Relaxed structures: P63/mmc WSe2(0001) on P63/mmc GaSe(0001)

4 cells of WSe2(0001) on 3 of GaSe(0001), with [2-1-10] along [1-100]; the film is strained by −1.4% and −1.4% in the plane and +1.0% along its normal. The learned potential PET-MAD placed the film on the substrate, for up to three pairs of terminations. DFT then relaxed up to 6 Å on each side of the interface, with the rest of the substrate held and the rest of the film rigid, and the same atoms of each slab alone.

The interface (18 Ga, 50 Se and 16 W atoms), relaxed in r2SCAN+rVV10:
84
Lattice="0 6.5082 0 -5.6362 -3.2541 0 0 0 61.44" pbc="T T F"
Se -1.88 -1.081 6.933
Se -3.759 2.173 6.933
Se -0.001 2.173 6.933
Ga -3.76 -2.167 8.096
Ga -1.881 1.087 8.096
Ga -0.002 4.341 8.096
Ga -5.635 1.085 10.537
Ga -1.878 1.085 10.537
Ga -3.756 4.339 10.537
Se -1.879 -1.085 11.698
Se -3.757 2.169 11.698
Se 0 2.169 11.698
Se -3.757 -2.169 14.958
Se -1.879 1.085 14.958
Se 0 4.339 14.958
Ga -1.879 -1.085 16.117
Ga -3.757 2.169 16.117
Ga 0 2.169 16.117
Ga -1.879 -1.085 18.55
Ga -3.757 2.169 18.55
Ga 0 2.169 18.55
Se -3.757 -2.169 19.71
Se -1.879 1.085 19.71
Se 0 4.339 19.71
Se -1.879 -1.085 22.969
Se -3.757 2.169 22.969
Se 0 2.169 22.969
Ga -3.758 -2.169 24.126
Ga -1.879 1.083 24.123
Ga 0 4.34 24.125
Ga -3.757 -2.168 26.556
Ga -5.635 1.085 26.555
Ga -1.878 1.08 26.551
Se -3.75 2.171 27.707
Se -0.007 2.17 27.708
Se -1.877 5.419 27.714
Se -4.692 -1.466 31.209
Se -1.882 0.174 31.206
Se -4.709 1.788 31.21
Se -1.882 3.418 31.199
W -3.76 0.166 32.889
W -0.939 1.795 32.886
W -3.759 3.414 32.887
W -0.949 5.047 32.886
Se -4.697 -1.464 34.569
Se -1.881 0.168 34.569
Se -4.704 1.791 34.569
Se -1.882 3.418 34.569
Se -3.762 0.167 37.823
Se -0.944 1.794 37.823
Se -3.762 3.421 37.823
Se -0.944 5.048 37.823
W -4.701 -1.461 39.506
W -1.883 0.166 39.506
W -4.701 1.793 39.506
W -1.883 3.42 39.506
Se -3.762 0.167 41.188
Se -0.944 1.794 41.188
Se -3.762 3.421 41.188
Se -0.944 5.048 41.188
Se -4.702 -1.467 44.444
Se -1.884 0.16 44.444
Se -4.702 1.787 44.444
Se -1.884 3.414 44.444
W -3.764 0.16 46.125
W -0.946 1.787 46.125
W -3.764 3.414 46.125
W -0.946 5.041 46.125
Se -4.702 -1.467 47.806
Se -1.884 0.16 47.806
Se -4.702 1.787 47.806
Se -1.884 3.414 47.806
Se -3.766 0.153 51.119
Se -0.948 1.78 51.119
Se -3.766 3.407 51.119
Se -0.948 5.034 51.119
W -4.705 -1.474 52.796
W -1.886 0.153 52.796
W -4.705 1.78 52.796
W -1.886 3.407 52.796
Se -3.763 0.153 54.477
Se -0.945 1.78 54.477
Se -3.763 3.407 54.477
Se -0.945 5.034 54.477

The strained slab of P63/mmc WSe2(0001) alone (32 Se and 16 W atoms), relaxed in r2SCAN+rVV10:
48
Lattice="0 6.5082 0 -5.6362 -3.2541 0 0 0 38.4" pbc="T T F"
Se -4.703 -1.457 7.551
Se -1.885 0.17 7.551
Se -4.703 1.797 7.551
Se -1.885 3.424 7.551
W -3.763 0.17 9.232
W -0.945 1.797 9.232
W -3.764 3.424 9.232
W -0.945 5.051 9.232
Se -4.703 -1.457 10.915
Se -1.885 0.17 10.915
Se -4.703 1.797 10.915
Se -1.885 3.424 10.915
Se -3.775 0.173 14.209
Se -0.957 1.8 14.209
Se -3.775 3.427 14.209
Se -0.957 5.054 14.209
W -4.713 -1.454 15.891
W -1.895 0.172 15.891
W -4.713 1.8 15.891
W -1.895 3.427 15.891
Se -3.775 0.173 17.574
Se -0.956 1.8 17.574
Se -3.775 3.427 17.574
Se -0.956 5.054 17.574
Se -4.715 -1.461 20.829
Se -1.897 0.166 20.829
Se -4.715 1.793 20.829
Se -1.897 3.42 20.829
W -3.776 0.166 22.51
W -0.958 1.793 22.51
W -3.776 3.42 22.51
W -0.958 5.048 22.51
Se -4.714 -1.461 24.192
Se -1.896 0.166 24.192
Se -4.714 1.793 24.192
Se -1.896 3.42 24.192
Se -3.778 0.159 27.504
Se -0.96 1.786 27.504
Se -3.778 3.413 27.504
Se -0.96 5.04 27.504
W -4.717 -1.468 29.181
W -1.899 0.159 29.181
W -4.717 1.786 29.181
W -1.899 3.413 29.181
Se -3.776 0.159 30.863
Se -0.958 1.786 30.863
Se -3.776 3.413 30.863
Se -0.958 5.041 30.863
